Relaxed structures: AgZnInSe3

In AgZnInSe3, every Ag atom was replaced by Li, Cu or Au. Each began in the structure of AgZnInSe3, and the atoms and the lattice relaxed within its symmetry.

AgZnInSe3 (Cm), relaxed in PBEsol (VASP):
{"group": "Cm", "cell": {"a": 13.81, "b": 4.14, "c": 5.949, "beta": 115.44}, "sites": [["Ag", "2a", 0.0012, 0, 0.0034], ["In", "2a", 0.1707, 0.5, 0.6834], ["Se", "2a", 0.1781, 0, 0.4175], ["Se", "2a", 0.3377, 0.5, 0.1123], ["Se", "2a", 0.4965, 0, 0.7374], ["Zn", "2a", 0.3412, 0, 0.3415]]}

AgZnInSe3 (Cm), relaxed in SOGGA (VASP):
{"group": "Cm", "cell": {"a": 13.752, "b": 4.122, "c": 5.925, "beta": 115.43}, "sites": [["Ag", "2a", 0.0014, 0, 0.004], ["In", "2a", 0.1706, 0.5, 0.6834], ["Se", "2a", 0.178, 0, 0.4169], ["Se", "2a", 0.3379, 0.5, 0.1124], ["Se", "2a", 0.4963, 0, 0.7378], ["Zn", "2a", 0.3412, 0, 0.3412]]}

CuZnInSe3 (Cm), relaxed in PBEsol (VASP):
{"group": "Cm", "cell": {"a": 13.437, "b": 4.066, "c": 5.715, "beta": 115.08}, "sites": [["Cu", "2a", 0.001, 0, 0.9935], ["In", "2a", 0.1688, 0.5, 0.6834], ["Se", "2a", 0.1673, 0, 0.3899], ["Se", "2a", 0.3489, 0.5, 0.1097], ["Se", "2a", 0.496, 0, 0.7719], ["Zn", "2a", 0.3434, 0, 0.3474]]}

AuZnInSe3 (Cm), relaxed in SOGGA (VASP):
{"group": "Cm", "cell": {"a": 13.679, "b": 4.157, "c": 5.875, "beta": 115.41}, "sites": [["Au", "2a", 0.4975, 0.5, 0.9938], ["In", "2a", 0.1726, 0.5, 0.6829], ["Se", "2a", 0.1756, 0, 0.4115], ["Se", "2a", 0.3405, 0.5, 0.1183], ["Se", "2a", 0.4977, 0, 0.7453], ["Zn", "2a", 0.3415, 0, 0.3439]]}

AuZnInSe3 (Cm), held on the lattice of AgZnInSe3, relaxed in PBEsol (VASP):
{"group": "Cm", "cell": {"a": 13.81, "b": 4.14, "c": 5.949, "beta": 115.44}, "sites": [["Au", "2a", 0.4979, 0.5, 0.9981], ["In", "2a", 0.172, 0.5, 0.6828], ["Se", "2a", 0.1761, 0, 0.4113], ["Se", "2a", 0.3398, 0.5, 0.1152], ["Se", "2a", 0.4977, 0, 0.7435], ["Zn", "2a", 0.3419, 0, 0.3448]]}
